Relaxed surfaces of Zr5N6 (C2/m)

Miller indices refer to the conventional cell with roughly a = 5.6 Å, b = 9.7 Å, c = 5.6 Å, beta = 109.3°. A slab's termination, or an adsorbate's site, needn't be the most stable one. Unless it was free, the lattice is the bulk crystal's, which may come from another functional.

A (131) slab (30 N and 25 Zr atoms), relaxed in r2SCAN:
55
Lattice="7.1963 0 0 2.8467 8.6447 0 0 0 24.3368" pbc="T T F"
N 5.05 0.73 7.408
N 0.714 2.168 7.628
Zr 1.551 4.397 7.638
Zr 5.74 2.953 7.709
N 3.58 3.458 7.699
N 6.659 4.976 7.651
N 9.147 6.579 7.687
Zr 7.078 7.157 7.708
N 5.031 8.086 7.704
Zr 9.96 8.619 7.738
Zr 2.937 1.421 7.775
N 1.462 4.333 9.7
N 5.751 2.96 9.788
N 7.126 7.142 9.815
N 2.91 8.62 9.828
N 2.792 1.474 9.875
Zr 7.866 2.169 9.942
Zr 3.613 3.651 9.947
Zr 5.021 7.844 9.883
Zr 6.443 5.056 9.955
N 4.292 5.766 10.004
Zr 2.138 6.493 9.96
Zr 2.87 1.443 12.138
Zr 5.815 2.874 12.094
N 5.005 7.954 12.073
Zr 0 0 12.168
N 0.728 2.103 12.162
N 3.66 3.555 12.164
N 6.383 5.09 12.173
Zr 4.228 5.771 12.243
N 9.315 6.542 12.175
Zr 7.173 7.201 12.199
N 5.038 0.69 12.264
N 5.751 2.878 14.333
Zr 0.709 2.152 14.377
Zr 3.6 3.588 14.382
Zr 6.43 4.994 14.39
Zr 2.177 6.475 14.394
N 7.133 0.025 14.509
Zr 5.022 0.8 14.454
N 2.917 1.503 14.522
N 4.292 5.685 14.549
N 7.251 7.171 14.461
N 8.581 4.312 14.637
Zr 0.083 0.026 16.599
N 5.012 0.559 16.633
Zr 2.965 1.488 16.629
N 6.463 5.186 16.638
Zr 4.303 5.692 16.628
Zr 7.106 7.224 16.562
N 0.896 2.066 16.65
N 3.384 3.668 16.685
Zr 8.492 4.248 16.699
N 2.133 6.477 16.709
N 4.993 7.915 16.929

A (10-1) slab (30 N and 25 Zr atoms), relaxed in r2SCAN:
55
Lattice="6.4473 0 0 0 9.662 0 0 0 24.2937" pbc="T T F"
N 3.278 0 7.377
N 6.416 0 7.637
N 0.141 3.09 7.639
Zr 1.583 4.831 7.592
N 0.141 6.572 7.639
Zr 4.816 1.671 7.702
N 3.128 3.078 7.684
N 3.128 6.584 7.684
Zr 4.816 7.991 7.702
Zr 1.655 1.568 7.766
Zr 1.655 8.094 7.766
N 1.626 4.831 9.636
N 4.889 1.682 9.799
N 4.889 7.98 9.799
Zr 6.409 0 9.888
N 1.535 1.66 9.866
Zr 3.24 3.25 9.907
Zr 6.43 3.301 9.912
N 4.806 4.831 9.943
Zr 3.24 6.412 9.907
Zr 6.43 6.361 9.912
N 1.535 8.002 9.866
N 0.018 0 12.08
Zr 4.824 1.542 12.147
Zr 1.6 1.604 12.147
N 6.381 3.148 12.141
Zr 4.824 4.831 12.147
N 6.381 6.514 12.141
Zr 1.6 8.058 12.147
Zr 4.824 8.12 12.147
N 3.182 0 12.214
N 3.267 3.148 12.153
N 3.267 6.514 12.153
Zr 3.239 0 14.406
N 1.665 1.66 14.428
Zr 6.408 3.25 14.387
Zr 3.218 3.301 14.381
N 4.842 4.831 14.351
Zr 3.218 6.361 14.381
Zr 6.408 6.412 14.387
N 1.665 8.002 14.428
N 4.759 1.682 14.495
N 4.759 7.98 14.495
N 1.575 4.831 14.657
Zr 1.546 1.568 16.528
Zr 1.546 8.094 16.528
Zr 4.832 1.671 16.592
N 0.073 3.078 16.61
N 0.073 6.584 16.61
Zr 4.832 7.991 16.592
N 3.232 0 16.657
N 3.06 3.09 16.655
Zr 1.618 4.831 16.702
N 3.06 6.572 16.655
N 6.37 0 16.916
